Relaxed point defects in Pb5Ir3O14 (R-3m)

Each is one defect in a periodic cell, named by the atoms that it adds and removes. Nearby atoms may have rearranged, and its site needn't be the most stable one. Unless it was free, the lattice is the bulk crystal's, which may come from another functional.

One O vacancy (Ir12O55Pb20), relaxed in r2SCAN:
87
Lattice="-7.3542 -4.2459 6.1307 0 8.4919 6.1307 -7.3542 4.2459 -6.1307" pbc="T T T"
Pb -7.354 4.246 -6.117
Pb -10.974 2.156 -3.046
Pb -3.734 2.156 -3.046
Pb -7.354 8.426 -3.046
O -8.853 3.381 -2.845
O -5.855 3.381 -2.845
O -7.354 5.977 -2.845
O -7.354 1.907 -1.131
O -9.38 5.416 -1.131
O -5.328 5.416 -1.131
O -10.832 2.238 -0.828
O -3.877 2.238 -0.828
O -7.354 8.262 -0.828
Pb -7.354 0.01 0
Pb -11.023 6.364 0
Pb -3.685 6.364 0
Pb -9.129 3.221 0.114
Pb -5.579 3.221 0.114
Pb -7.354 6.296 0.114
O -9.013 0.94 1.127
O -5.695 0.94 1.127
O -13.024 0.972 1.102
O -1.684 0.972 1.102
O -11.047 4.462 1.127
O -3.661 4.462 1.127
O -9.388 7.336 1.127
O -5.32 7.336 1.127
O -7.354 10.793 1.102
O -11.03 0.381 2.797
O -3.678 0.381 2.797
O -12.54 2.995 2.797
O -9.567 2.968 2.787
O -5.141 2.968 2.787
O -2.169 2.995 2.797
O -7.354 6.801 2.787
O -8.864 9.362 2.797
O -5.845 9.362 2.797
Ir -12.865 1.065 3.045
Ir -1.844 1.065 3.045
Ir -7.354 10.609 3.045
Ir -7.354 -2.129 3.076
Ir -9.193 1.047 3.085
Ir -5.515 1.047 3.085
Pb -7.354 4.246 3.055
Ir -11.044 4.253 3.085
Ir -3.665 4.253 3.085
Ir -9.205 7.438 3.085
Ir -5.503 7.438 3.085
Ir -1.833 7.434 3.076
O -8.868 -0.877 3.391
O -5.84 -0.877 3.391
O -7.354 1.699 3.362
O -12.548 5.496 3.391
O -9.56 5.519 3.362
O -5.149 5.519 3.362
O -2.161 5.496 3.391
O -11.034 8.119 3.391
O -3.675 8.119 3.391
O -7.354 -2.338 5.018
O -9.359 1.173 5.036
O -5.349 1.173 5.036
O -11.017 4.046 5.036
O -3.691 4.046 5.036
O -13.056 7.538 5.018
O -9.013 7.518 5.036
O -5.696 7.518 5.036
O -1.652 7.538 5.018
O -7.354 4.246 5.196
Pb -9.208 -1.05 6.101
Pb -5.5 -1.05 6.101
Pb -12.868 5.288 6.101
Pb -1.841 5.288 6.101
Pb -11.014 8.5 6.101
Pb -3.695 8.5 6.101
Pb -7.354 2.131 6.18
Pb -9.186 5.303 6.18
Pb -5.522 5.303 6.18
O -7.354 -0.014 7.024
O -11.043 6.376 7.024
O -3.665 6.376 7.024
O -9.373 3.081 7.253
O -5.336 3.081 7.253
O -7.354 6.577 7.253
O -7.354 2.507 8.898
O -8.86 5.116 8.898
O -5.848 5.116 8.898
Ir -5.521 3.188 9.207
